Relaxed structures: C2/m TaAs2(10-1) on I4/mcm TiSb2(101)

2 cells of TaAs2(10-1) on 2 of TiSb2(101), with [010] along [010]; the film is strained by +1.6% and −2.0% in the plane and +0.2% along its normal. The learned potential PET-MAD placed the film on the substrate, for up to three pairs of terminations. DFT then relaxed up to 6 Å on each side of the interface, with the rest of the substrate held and the rest of the film rigid, and the same atoms of each slab alone.

The interface (32 As, 24 Sb, 16 Ta and 12 Ti atoms), relaxed in r2SCAN+rVV10:
84
Lattice="-4.0263 5.327 0 -7.0479 -5.327 0 0 0 40.32" pbc="T T F"
Sb -6.986 0.305 6.817
Sb -1.449 0.305 6.817
Ti -9.832 0.821 7.312
Ti -4.295 0.821 7.312
Sb -4.438 -1.955 7.463
Sb -2.927 3.372 7.463
Sb -7.329 -2.545 8.768
Sb -5.818 2.782 8.768
Ti -5.767 -0.152 9.425
Ti -0.23 -0.152 9.425
Sb -8.538 0.601 9.822
Sb -3.001 0.601 9.822
Sb -4.521 -2.153 11.121
Sb -3.01 3.174 11.121
Ti -7.294 -1.342 11.538
Ti -5.784 3.985 11.538
Sb -7.263 -4.218 11.983
Sb -5.752 1.109 11.983
Sb -8.843 0.415 13.311
Sb -3.306 0.415 13.311
Ti -8.814 -2.461 13.742
Ti -3.263 -2.451 13.739
Sb -6.033 -1.652 14.17
Sb -4.518 3.677 14.176
Sb -7.578 -4.428 15.504
Sb -5.971 0.92 15.47
Ti -4.799 -3.602 15.867
Ti -3.243 1.696 15.93
Sb -8.831 -1.215 16.433
Sb -3.179 -1.205 16.433
Sb -6.231 -1.702 17.493
Sb -4.683 3.452 17.73
Ti -6.38 -4.697 18.052
Ti -4.808 0.654 18.264
Sb -7.5 1.651 18.306
Sb -2.135 1.46 18.792
As -8.769 -0.501 19.893
As -6.481 -3.123 20.016
As -3.68 -0.882 20.306
As -5.552 1.723 20.528
Ta -6.182 -0.727 21.064
Ta -8.125 1.946 21.093
Ta -8.542 -2.56 21.579
Ta -10.532 0.162 21.686
As -2.12 0.212 21.98
As -4.094 2.917 22.065
As -6.135 -2.792 22.824
As -8.14 -0.156 22.808
As -5.167 0.006 23.463
As -7.152 2.693 23.473
As -2.154 2.274 24.106
As -4.17 4.946 24.154
Ta -2.744 -0.253 24.625
Ta -4.752 2.41 24.643
Ta -5.135 -2.063 25.209
Ta -7.148 0.6 25.209
As -7.739 -1.943 25.741
As -9.752 0.72 25.741
As -4.736 0.338 26.395
As -6.749 3.001 26.395
As -1.758 0.484 27.097
As -3.771 3.148 27.097
As -5.799 -2.566 27.747
As -7.812 0.097 27.747
Ta -8.406 -2.442 28.279
Ta -10.419 0.222 28.279
Ta -3.755 1.072 28.87
Ta -5.768 3.735 28.87
As -4.344 -1.468 29.358
As -6.358 1.196 29.358
As -1.343 0.803 30.034
As -3.356 3.467 30.034
As -7.417 -1.695 30.651
As -9.43 0.969 30.651
As -4.391 0.592 31.522
As -6.404 3.255 31.522
Ta -5.045 -1.995 31.839
Ta -7.058 0.669 31.839
Ta -7.405 -3.776 32.387
Ta -9.418 -1.112 32.387
As -2.879 1.736 33.084
As -4.892 4.4 33.084
As -6.987 -1.37 33.569
As -9 1.293 33.569

The strained slab of C2/m TaAs2(10-1) alone (32 As and 16 Ta atoms), relaxed in r2SCAN+rVV10:
48
Lattice="-4.0263 5.327 0 -7.0479 -5.327 0 0 0 26.88" pbc="T T F"
As -6.609 -3.181 6.597
As -8.622 -0.517 6.597
As -3.672 -0.962 7.119
As -5.685 1.702 7.119
Ta -6.179 -0.763 7.792
Ta -8.192 1.9 7.792
Ta -8.54 -2.548 8.33
Ta -10.553 0.115 8.33
As -2.147 0.192 8.67
As -4.16 2.855 8.67
As -6.148 -2.833 9.516
As -8.161 -0.169 9.516
As -5.193 -0.016 10.17
As -7.206 2.647 10.17
As -2.17 2.269 10.834
As -4.183 4.932 10.834
Ta -2.758 -0.267 11.311
Ta -4.771 2.396 11.311
Ta -5.155 -2.08 11.904
Ta -7.168 0.583 11.904
As -7.759 -1.961 12.436
As -9.772 0.703 12.436
As -4.756 0.321 13.09
As -6.769 2.984 13.09
As -1.778 0.467 13.792
As -3.792 3.13 13.792
As -5.819 -2.583 14.442
As -7.832 0.08 14.442
Ta -8.426 -2.459 14.975
Ta -10.439 0.204 14.975
Ta -3.775 1.055 15.565
Ta -5.788 3.718 15.565
As -4.365 -1.485 16.053
As -6.378 1.178 16.053
As -1.363 0.786 16.73
As -3.376 3.45 16.73
As -7.437 -1.712 17.347
As -9.451 0.951 17.347
As -4.411 0.575 18.217
As -6.424 3.238 18.217
Ta -5.065 -2.012 18.534
Ta -7.078 0.652 18.534
Ta -7.425 -3.793 19.082
Ta -9.439 -1.129 19.082
As -2.899 1.719 19.779
As -4.912 4.383 19.779
As -7.007 -1.387 20.264
As -9.02 1.276 20.264
